Relaxed crystal structures

GaSiSb (R-3m), relaxed in r2SCAN+rVV10:
{"group": "R-3m", "cell": {"a": 4.137, "c": 31.007}, "sites": [["Ga", "6c", 0, 0, 0.2439], ["Si", "6c", 0, 0, 0.322], ["Sb", "6c", 0, 0, 0.455]]}

GaSiSb (Imm2), relaxed in r2SCAN+rVV10:
{"group": "Imm2", "cell": {"a": 4.126, "b": 12.513, "c": 5.892}, "sites": [["Si", "2a", 0, 0, 0.017], ["Si", "2b", 0, 0.5, 0.7308], ["Ga", "4d", 0, 0.3474, 0.9773], ["Sb", "4d", 0, 0.1641, 0.7498]]}

GaGeSb (Imm2), relaxed in r2SCAN+rVV10:
{"group": "Imm2", "cell": {"a": 4.207, "b": 12.687, "c": 5.953}, "sites": [["Ge", "2a", 0, 0, 0.017], ["Ge", "2b", 0, 0.5, 0.7436], ["Ga", "4d", 0, 0.3436, 0.9827], ["Sb", "4d", 0, 0.1659, 0.7469]]}

GaSiSb (P-42m), relaxed in r2SCAN+rVV10:
{"group": "P-42m", "cell": {"a": 5.858, "c": 53.19}, "sites": [["Ga", "1a", 0, 0, 0], ["Ga", "1d", 0.5, 0.5, 0], ["Sb", "4n", 0.25, 0.25, 0.0297], ["Ga", "4m", 0, 0.5, 0.0594], ["Sb", "4n", 0.2503, 0.2503, 0.9109], ["Ga", "2g", 0, 0, 0.1188], ["Ga", "2h", 0.5, 0.5, 0.1189], ["Sb", "4n", 0.2494, 0.2494, 0.1486], ["Ga", "4m", 0, 0.5, 0.1783], ["Sb", "4n", 0.2516, 0.2516, 0.792], ["Ga", "2g", 0, 0, 0.2372], ["Ga", "2h", 0.5, 0.5, 0.2382], ["Sb", "4n", 0.2471, 0.2471, 0.2674], ["Ga", "4m", 0, 0.5, 0.2971], ["Sb", "4n", 0.251, 0.251, 0.6731], ["Ga", "2g", 0, 0, 0.3575], ["Si", "2h", 0.5, 0.5, 0.3563], ["Si", "4n", 0.254, 0.254, 0.3802], ["Si", "4m", 0, 0.5, 0.4043], ["Si", "4n", 0.2475, 0.2475, 0.5718], ["Si", "2g", 0, 0, 0.4524], ["Si", "2h", 0.5, 0.5, 0.4519], ["Si", "4n", 0.2503, 0.2503, 0.4761], ["Si", "2f", 0.5, 0, 0.5]]}

GaSiSb (Pm), relaxed in r2SCAN+rVV10:
{"group": "Pm", "cell": {"a": 6.342, "b": 4.137, "c": 70.307, "beta": 90.47}, "sites": [["Ga", "1a", 0, 0, 0.999], ["Sb", "1b", 0.2578, 0.5, 0.0003], ["Ga", "1b", 0.5189, 0.5, 0.0297], ["Sb", "1a", 0.7689, 0, 0.0297], ["Ga", "1a", 0.0176, 0, 0.06], ["Sb", "1b", 0.272, 0.5, 0.0599], ["Ga", "1b", 0.52, 0.5, 0.0904], ["Sb", "1a", 0.7752, 0, 0.0905], ["Ga", "1a", 0.0227, 0, 0.1209], ["Sb", "1b", 0.2779, 0.5, 0.1209], ["Ga", "1b", 0.5255, 0.5, 0.1514], ["Sb", "1a", 0.7806, 0, 0.1515], ["Ga", "1a", 0.0282, 0, 0.182], ["Sb", "1b", 0.2833, 0.5, 0.1819], ["Ga", "1b", 0.5309, 0.5, 0.2125], ["Sb", "1a", 0.786, 0, 0.2125], ["Ga", "1a", 0.0337, 0, 0.243], ["Sb", "1b", 0.2887, 0.5, 0.243], ["Ga", "1b", 0.5364, 0.5, 0.2735], ["Sb", "1a", 0.7915, 0, 0.2735], ["Ga", "1a", 0.0392, 0, 0.304], ["Sb", "1b", 0.2942, 0.5, 0.304], ["Ga", "1b", 0.542, 0.5, 0.3345], ["Sb", "1a", 0.797, 0, 0.3345], ["Ga", "1a", 0.0448, 0, 0.365], ["Sb", "1b", 0.2998, 0.5, 0.365], ["Ga", "1b", 0.5476, 0.5, 0.3955], ["Sb", "1a", 0.8026, 0, 0.3955], ["Ga", "1a", 0.0504, 0, 0.4261], ["Sb", "1b", 0.3054, 0.5, 0.4261], ["Ga", "1b", 0.5532, 0.5, 0.4566], ["Sb", "1a", 0.8083, 0, 0.4566], ["Ga", "1a", 0.0561, 0, 0.4871], ["Sb", "1b", 0.3112, 0.5, 0.4871], ["Ga", "1b", 0.5589, 0.5, 0.5176], ["Sb", "1a", 0.814, 0, 0.5176], ["Ga", "1a", 0.0618, 0, 0.5481], ["Sb", "1b", 0.317, 0.5, 0.5481], ["Ga", "1b", 0.5646, 0.5, 0.5787], ["Sb", "1a", 0.8198, 0, 0.5786], ["Ga", "1a", 0.0677, 0, 0.6091], ["Sb", "1b", 0.3229, 0.5, 0.6092], ["Ga", "1b", 0.5708, 0.5, 0.6398], ["Sb", "1a", 0.8253, 0, 0.6395], ["Ga", "1a", 0.0784, 0, 0.6696], ["Sb", "1b", 0.3282, 0.5, 0.6701], ["Ga", "1b", 0.5624, 0.5, 0.7012], ["Sb", "1a", 0.8201, 0, 0.6987], ["Si", "1b", 0.4474, 0.5, 0.7339], ["Si", "1a", 0.9357, 0, 0.734], ["Si", "1a", 0.5937, 0, 0.7459], ["Si", "1b", 0.0978, 0.5, 0.7435], ["Si", "1a", 0.5976, 0, 0.7789], ["Si", "1b", 0.0969, 0.5, 0.7774], ["Si", "1b", 0.7535, 0.5, 0.7891], ["Si", "1a", 0.2489, 0, 0.7887], ["Si", "1b", 0.7537, 0.5, 0.8225], ["Si", "1a", 0.2507, 0, 0.8222], ["Si", "1a", 0.9059, 0, 0.8332], ["Si", "1b", 0.4061, 0.5, 0.833], ["Si", "1a", 0.9072, 0, 0.8664], ["Si", "1b", 0.4071, 0.5, 0.8666], ["Si", "1b", 0.0594, 0.5, 0.8771], ["Si", "1a", 0.5624, 0, 0.8774], ["Si", "1b", 0.0594, 0.5, 0.9105], ["Si", "1a", 0.5648, 0, 0.9109], ["Si", "1a", 0.216, 0, 0.9206], ["Si", "1b", 0.7162, 0.5, 0.9223], ["Si", "1a", 0.2141, 0, 0.9537], ["Si", "1b", 0.7218, 0.5, 0.9562], ["Si", "1b", 0.3683, 0.5, 0.9647], ["Si", "1a", 0.8769, 0, 0.9666]]}

GaSiSb (P3), relaxed in r2SCAN+rVV10:
{"group": "P3", "cell": {"a": 7.541, "c": 37.744}, "sites": [["Ga", "3d", 0.3705, -0.0001, 0], ["Sb", "1a", 0, 0, 0.003], ["Sb", "1b", "1/3", "2/3", 0.03], ["Sb", "1c", "2/3", "1/3", 0.0301], ["Ga", "1a", 0, 0, 0.1028], ["Ga", "1b", "1/3", "2/3", 0.0987], ["Ga", "1c", "2/3", "1/3", 0.0988], ["Sb", "3d", 0.6641, -0.0001, 0.1218], ["Ga", "3d", 0.6697, 0, 0.1925], ["Sb", "3d", 0.3348, 0, 0.2152], ["Ga", "3d", 0.3339, 0, 0.2856], ["Sb", "1a", 0, 0, 0.3083], ["Sb", "1b", "1/3", "2/3", 0.3084], ["Sb", "1c", "2/3", "1/3", 0.3084], ["Ga", "1a", 0, 0, 0.3789], ["Ga", "1b", "1/3", "2/3", 0.3787], ["Ga", "1c", "2/3", "1/3", 0.3787], ["Sb", "3d", 0.666, 0, 0.4015], ["Ga", "3d", 0.6655, 0, 0.4719], ["Sb", "3d", 0.331, 0, 0.4946], ["Ga", "3d", 0.316, 0.0002, 0.5651], ["Sb", "1a", 0, 0, 0.5963], ["Sb", "1b", "1/3", "2/3", 0.5836], ["Sb", "1c", "2/3", "1/3", 0.5837], ["Ga", "1a", 0, 0, 0.6897], ["Ga", "1b", "1/3", "2/3", 0.6525], ["Ga", "1c", "2/3", "1/3", 0.6527], ["Sb", "3d", 0.6389, -0.0007, 0.6809], ["Si", "3d", 0.5203, 0.0007, 0.7468], ["Si", "1a", 0, 0, 0.7527], ["Si", "1b", "1/3", "2/3", 0.7678], ["Si", "3d", 0.815, 0.6622, 0.7703], ["Si", "1b", "1/3", "2/3", 0.8303], ["Si", "3d", 0.8171, 0.6619, 0.8326], ["Si", "1c", "2/3", "1/3", 0.8556], ["Si", "3d", 0.1811, 0.3351, 0.8528], ["Si", "1c", "2/3", "1/3", 0.9174], ["Si", "3d", 0.1864, 0.3396, 0.9153], ["Si", "3d", 0.4799, 0.0004, 0.9387], ["Si", "1a", 0, 0, 0.9336]]}

GaSiSb (I41md), relaxed in r2SCAN+rVV10:
{"group": "I4_1md", "cell": {"a": 4.169, "c": 17.587}, "sites": [["Ga", "4a", 0, 0, 0], ["Si", "4a", 0, 0, 0.3185], ["Sb", "4a", 0, 0, 0.6585]]}

GaSiSb (Pm), relaxed in r2SCAN+rVV10:
{"group": "Pm", "cell": {"a": 6.352, "b": 4.135, "c": 35.215, "beta": 90.37}, "sites": [["Ga", "1a", 0.995, 0, 0.998], ["Sb", "1b", 0.2523, 0.5, -0.0001], ["Ga", "1b", 0.5131, 0.5, 0.0585], ["Sb", "1a", 0.7629, 0, 0.0591], ["Ga", "1a", 0.0113, 0, 0.1194], ["Sb", "1b", 0.2656, 0.5, 0.1189], ["Ga", "1b", 0.5131, 0.5, 0.1798], ["Sb", "1a", 0.7682, 0, 0.1801], ["Ga", "1a", 0.0152, 0, 0.2409], ["Sb", "1b", 0.2704, 0.5, 0.2408], ["Ga", "1b", 0.5174, 0.5, 0.3017], ["Sb", "1a", 0.7726, 0, 0.3018], ["Ga", "1a", 0.0198, 0, 0.3626], ["Sb", "1b", 0.2749, 0.5, 0.3627], ["Ga", "1b", 0.5218, 0.5, 0.4236], ["Sb", "1a", 0.777, 0, 0.4234], ["Ga", "1a", 0.0245, 0, 0.4842], ["Sb", "1b", 0.2796, 0.5, 0.4846], ["Ga", "1b", 0.5268, 0.5, 0.5456], ["Sb", "1a", 0.7812, 0, 0.5449], ["Ga", "1a", 0.034, 0, 0.6048], ["Sb", "1b", 0.2835, 0.5, 0.6063], ["Ga", "1b", 0.5174, 0.5, 0.6683], ["Sb", "1a", 0.7741, 0, 0.6626], ["Si", "1b", 0.4057, 0.5, 0.734], ["Si", "1a", 0.8932, 0, 0.7328], ["Si", "1a", 0.5543, 0, 0.7577], ["Si", "1b", 0.0537, 0.5, 0.7518], ["Si", "1a", 0.5577, 0, 0.8239], ["Si", "1b", 0.0504, 0.5, 0.8193], ["Si", "1b", 0.7116, 0.5, 0.8452], ["Si", "1a", 0.2055, 0, 0.8405], ["Si", "1b", 0.715, 0.5, 0.9127], ["Si", "1a", 0.2023, 0, 0.9068], ["Si", "1a", 0.8683, 0, 0.9338], ["Si", "1b", 0.3593, 0.5, 0.9284]]}

GaSiSb (Pmn21), relaxed in r2SCAN+rVV10:
{"group": "Pmn2_1", "cell": {"a": 4.137, "b": 12.561, "c": 5.844}, "sites": [["Ga", "2a", 0, 0.0876, 0], ["Ga", "2a", 0, 0.7258, 0.0182], ["Si", "2a", 0, 0.4328, 0.9866], ["Si", "2a", 0, 0.5715, 0.2634], ["Sb", "2a", 0, 0.2641, 0.2439], ["Sb", "2a", 0, 0.91, 0.2347]]}
